Relaxed crystal structures

Sc2Ni2Sn (P4/mbm), relaxed in BEEF-vdW:
{"group": "P4/mbm", "cell": {"a": 7.183, "c": 3.359}, "sites": [["Sc", "4g", 0.1692, 0.6692, 0], ["Ni", "4h", 0.3757, 0.8757, 0.5], ["Sn", "2b", 0, 0, 0.5]]}
